Relaxed surfaces of RaSe2Pb2Te (P-3m1)

Miller indices refer to the conventional cell with roughly a = 4.6 Å, c = 11.2 Å. A slab's termination, or an adsorbate's site, needn't be the most stable one. Unless it was free, the lattice is the bulk crystal's, which may come from another functional.

A (01-12) slab (10 Pb, 5 Ra, 10 Se and 5 Te atoms), relaxed in r2SCAN+rVV10:
30
Lattice="4.5864 0 0 0 13.7402 0 0 0 29.0599" pbc="T T F"
Ra 0 13.718 7.934
Se 2.293 2.421 8.005
Te 2.293 6.919 8.076
Se 2.293 11.367 8.214
Pb 0 4.516 8.27
Pb 0 9.2 8.282
Se 0 4.653 11.152
Pb 2.293 6.861 11.185
Pb 2.293 11.506 11.183
Ra 2.293 2.23 11.272
Te 0 9.136 11.336
Se 0 13.574 11.262
Pb 0 0.021 14.428
Ra 0 4.593 14.53
Se 2.293 7.017 14.478
Te 2.293 11.463 14.53
Se 2.293 2.169 14.582
Pb 0 9.164 14.632
Te 0 0.049 17.724
Ra 2.293 6.955 17.788
Se 0 9.352 17.798
Pb 2.293 2.324 17.875
Se 0 4.532 17.908
Pb 2.293 11.42 17.877
Pb 0 4.669 20.789
Se 2.293 11.559 20.846
Pb 0 13.725 20.778
Te 2.293 2.267 20.984
Se 2.293 6.764 21.055
Ra 0 9.208 21.126

A (01-13) slab (20 Pb, 10 Ra, 20 Se and 10 Te atoms), relaxed in r2SCAN+rVV10 with the first 24 atoms held:
60
Lattice="9.1728 0 0 -2.2932 16.3607 0 0 0 29.5286" pbc="T T F"
Ra 0 0 12.517
Ra 4.586 0 12.517
Se 0 14.011 13.082
Se 4.586 14.011 13.082
Pb 2.293 11.891 13.403
Pb 6.88 11.891 13.403
Te 0 9.627 13.878
Te 4.586 9.627 13.878
Pb 2.293 7.362 14.353
Pb 6.88 7.362 14.353
Se 0 5.242 14.674
Se 4.586 5.242 14.674
Ra 2.293 2.893 15.239
Ra 6.88 2.893 15.239
Se 0 0.544 15.804
Se 4.586 0.544 15.804
Pb 0 14.784 16.125
Pb 4.586 14.784 16.125
Te 2.293 12.52 16.6
Te 6.88 12.52 16.6
Pb 0 10.255 17.074
Pb 4.586 10.255 17.074
Se 2.293 8.135 17.396
Se 6.88 8.135 17.396
Pb 2.3 5.779 8.23
Te 0.032 3.893 8.463
Te 4.558 3.886 8.462
Pb 6.881 1.415 9.143
Pb 2.294 1.8 9.097
Se 2.391 15.803 9.329
Se 6.774 15.797 9.33
Ra 4.577 13.395 9.786
Ra 0.006 13.52 9.773
Se 2.244 11.185 10.489
Se 6.929 11.183 10.487
Pb 4.681 9.114 10.885
Pb -0.013 9.185 10.869
Te 2.309 6.789 11.156
Te 6.875 6.826 11.175
Pb -0.042 4.564 11.526
Pb 4.663 4.585 11.523
Se 6.883 2.328 11.912
Se 2.281 2.353 11.93
Ra 0.038 5.737 17.991
Ra 4.563 5.758 17.988
Se 2.328 3.278 18.42
Pb 4.423 1.225 18.637
Se 6.869 3.468 18.587
Pb 0.062 1.146 18.652
Te -0.033 15.341 19.269
Te 4.617 15.349 19.251
Pb 2.29 12.991 19.6
Pb 6.763 13.145 19.567
Se 0.129 10.971 19.944
Se 4.484 10.989 19.954
Ra 6.897 8.879 20.648
Ra 2.297 8.598 20.706
Se -0.183 6.448 21.164
Se 4.789 6.462 21.167
Pb 6.881 4.653 21.341

A (01-11) slab (16 Pb, 8 Ra, 16 Se and 8 Te atoms), relaxed in r2SCAN+rVV10 with the first 22 atoms held:
48
Lattice="9.1728 0 0 -2.2932 11.8939 0 0 0 30.8956" pbc="T T F"
Te 0 7.937 12.318
Te 4.586 7.937 12.318
Pb 2.293 10.167 12.933
Pb 6.88 10.167 12.933
Se 2.293 0.305 13.617
Se 6.88 0.305 13.617
Ra 0 2.653 14.19
Ra 4.586 2.653 14.19
Se 2.293 5 14.763
Se 6.88 5 14.763
Pb 0 7.033 15.448
Pb 4.586 7.033 15.448
Te 2.293 9.263 16.062
Te 6.88 9.263 16.062
Pb 0 11.493 16.677
Pb 4.586 11.493 16.677
Se 0 1.632 17.361
Se 4.586 1.632 17.361
Ra 2.293 3.979 17.934
Ra 6.88 3.979 17.934
Se 0 6.327 18.507
Se 4.586 6.327 18.507
Pb 0.016 4.728 8.329
Te 2.271 6.603 8.621
Te 6.91 6.587 8.628
Pb 0.011 8.655 9.357
Pb 4.617 8.978 9.455
Se 2.377 10.833 9.944
Se 6.803 10.872 9.952
Ra 2.325 1.169 10.39
Ra 6.851 1.297 10.396
Se 0.043 3.611 11
Se 4.551 3.586 11.055
Pb 2.398 5.634 11.613
Pb 6.776 5.666 11.625
Pb 6.874 8.316 19.198
Pb 2.24 8.383 19.223
Te 0.018 10.6 19.729
Te 4.566 10.59 19.778
Pb 4.457 0.933 20.18
Pb 0.012 1.099 20.26
Se 2.213 2.963 21.03
Se 7.02 2.99 21.042
Ra 4.611 5.17 21.669
Ra 0.018 5.45 21.719
Se 2.474 7.569 22.149
Se 6.734 7.58 22.125
Pb 4.596 9.292 22.569

A (12-32) slab (16 Pb, 8 Ra, 16 Se and 8 Te atoms), relaxed in r2SCAN+rVV10 with the first 24 atoms held:
48
Lattice="12.1344 0 0 3.467 11.6062 0 0 0 26.15" pbc="T T F"
Ra 3.467 0.777 10.9
Se 6.067 2.859 10.86
Pb 8.667 4.618 10.907
Te 11.268 6.58 10.9
Pb 13.868 8.542 10.892
Se 4.334 10.301 10.939
Ra 11.268 1.165 12.35
Se 1.733 3.247 12.31
Te 6.934 6.968 12.35
Pb 9.534 8.93 12.342
Pb 4.334 5.006 12.357
Se 12.134 10.689 12.389
Ra 6.934 1.553 13.8
Se 9.534 3.635 13.761
Pb 12.134 5.394 13.808
Te 2.6 7.357 13.8
Pb 5.2 9.319 13.793
Se 7.801 11.078 13.84
Se 5.2 4.024 15.211
Pb 13.001 9.707 15.243
Ra 2.6 1.942 15.25
Pb 7.801 5.783 15.258
Te 10.401 7.745 15.25
Se 3.467 11.466 15.29
Ra 3.522 11.489 8.022
Se 2.52 2.066 8.117
Te 7.821 5.728 8.098
Se 13.009 9.515 8.249
Pb 10.451 7.948 8.344
Pb 5.161 3.97 8.352
Ra 7.857 0.389 9.389
Se 10.537 2.328 9.405
Pb 13.082 3.928 9.523
Te 3.534 6.19 9.479
Pb 6.253 7.906 9.536
Se 8.799 9.897 9.586
Se 12.87 4.428 16.564
Pb 3.281 6.419 16.614
Pb 8.587 10.397 16.627
Se 7.664 0.391 16.745
Te 6 8.134 16.671
Ra 10.345 2.33 16.761
Pb 11.217 6.377 17.806
Pb 4.373 10.354 17.798
Se 8.66 4.81 17.901
Se 3.548 0.653 18.033
Ra 6.012 2.836 18.128
Te 13.848 8.597 18.052
